Relaxed surfaces of AgInSe2 (I-42d)

Miller indices refer to the conventional cell with roughly a = 6.1 Å, c = 11.7 Å. A slab's termination, or an adsorbate's site, needn't be the most stable one. Unless it was free, the lattice is the bulk crystal's, which may come from another functional.

A (211) slab (8 Ag, 8 In and 16 Se atoms), relaxed in r2SCAN+rVV10 with the first 12 atoms held:
32
Lattice="7.3162 0 0 -0.3541 11.3236 0 0 0 24.7404" pbc="T T F"
Ag 2.203 6.448 10.531
Se 7.037 7.28 10.849
In 1.101 2.398 11.197
Se 5.963 3.195 11.501
In 6.962 9.672 11.863
Se 4.508 10.451 12.211
Ag 5.861 5.622 12.529
Se 3.379 6.436 12.892
Ag 4.759 1.572 13.196
Se 2.277 2.405 13.514
In 3.304 8.846 13.862
Se 0.85 9.643 14.166
Se 5.674 5.034 7.542
Se 4.635 0.868 7.736
Ag 0.641 4.697 8.399
Se 3.013 8.154 8.66
Ag 6.7 0.254 8.908
In 4.944 2.997 9.052
In 5.087 6.945 9.184
Ag 3.711 10.483 9.653
Se 2.555 3.945 9.75
Se 1.037 11.259 10.315
In 2.245 4.783 14.571
Se 7.099 5.565 14.914
Ag 6.454 8.075 15.296
Ag 1.559 0.679 15.476
Se 6.183 1.337 15.48
In 5.496 3.752 15.793
Se 4.218 8.781 16.287
In 3.892 11.322 16.644
Se 3.485 4.811 16.799
Se 2.372 0.923 17.877
